Relaxed crystal structures

Ba12Ag6Sn (Im-3), relaxed in r2SCAN+rVV10:
{"group": "Im-3", "cell": {"a": 11.548}, "sites": [["Ba", "24g", 0, 0.1823, 0.2938], ["Ag", "12e", 0.1212, 0, 0.5], ["Sn", "2a", 0, 0, 0]]}

Cs3AgSn4 (P-4m2), relaxed in r2SCAN+rVV10:
{"group": "P-4m2", "cell": {"a": 7.202, "c": 6.71}, "sites": [["Cs", "1b", 0.5, 0.5, 0], ["Cs", "2g", 0, 0.5, 0.355], ["Ag", "1d", 0, 0, 0.5], ["Sn", "4j", 0.215, 0, 0.1456]]}

CsAgSn (P4/nmm), relaxed in r2SCAN+rVV10:
{"group": "P4/nmm", "origin": 2, "cell": {"a": 5.017, "c": 8.375}, "sites": [["Ag", "2a", 0.75, 0.25, 0], ["Sn", "2c", 0.25, 0.25, 0.1432], ["Cs", "2c", 0.25, 0.25, 0.6491]]}

CsBa4Ag4 (Pmmn), relaxed in r2SCAN+rVV10:
{"group": "Pmmn", "origin": 2, "cell": {"a": 4.653, "b": 4.915, "c": 33.028}, "sites": [["Ba", "2a", 0.25, 0.25, 0.0416], ["Ba", "2b", 0.25, 0.75, 0.145], ["Ba", "2b", 0.25, 0.75, 0.7708], ["Ba", "2a", 0.25, 0.25, 0.6674], ["Ag", "2a", 0.25, 0.25, 0.9314], ["Ag", "2b", 0.25, 0.75, 0.8818], ["Ag", "2b", 0.25, 0.75, 0.2568], ["Ag", "2a", 0.25, 0.25, 0.3054], ["Cs", "2a", 0.25, 0.25, 0.4365]]}

CsBa4Sn4 (Pmmn), relaxed in r2SCAN+rVV10:
{"group": "Pmmn", "origin": 2, "cell": {"a": 5.323, "b": 4.688, "c": 32.752}, "sites": [["Ba", "2a", 0.25, 0.25, 0.0441], ["Ba", "2b", 0.25, 0.75, 0.1476], ["Ba", "2b", 0.25, 0.75, 0.7645], ["Ba", "2a", 0.25, 0.25, 0.6616], ["Sn", "2a", 0.25, 0.25, 0.9322], ["Sn", "2b", 0.25, 0.75, 0.8765], ["Sn", "2b", 0.25, 0.75, 0.2592], ["Sn", "2a", 0.25, 0.25, 0.3155], ["Cs", "2a", 0.25, 0.25, 0.4408]]}
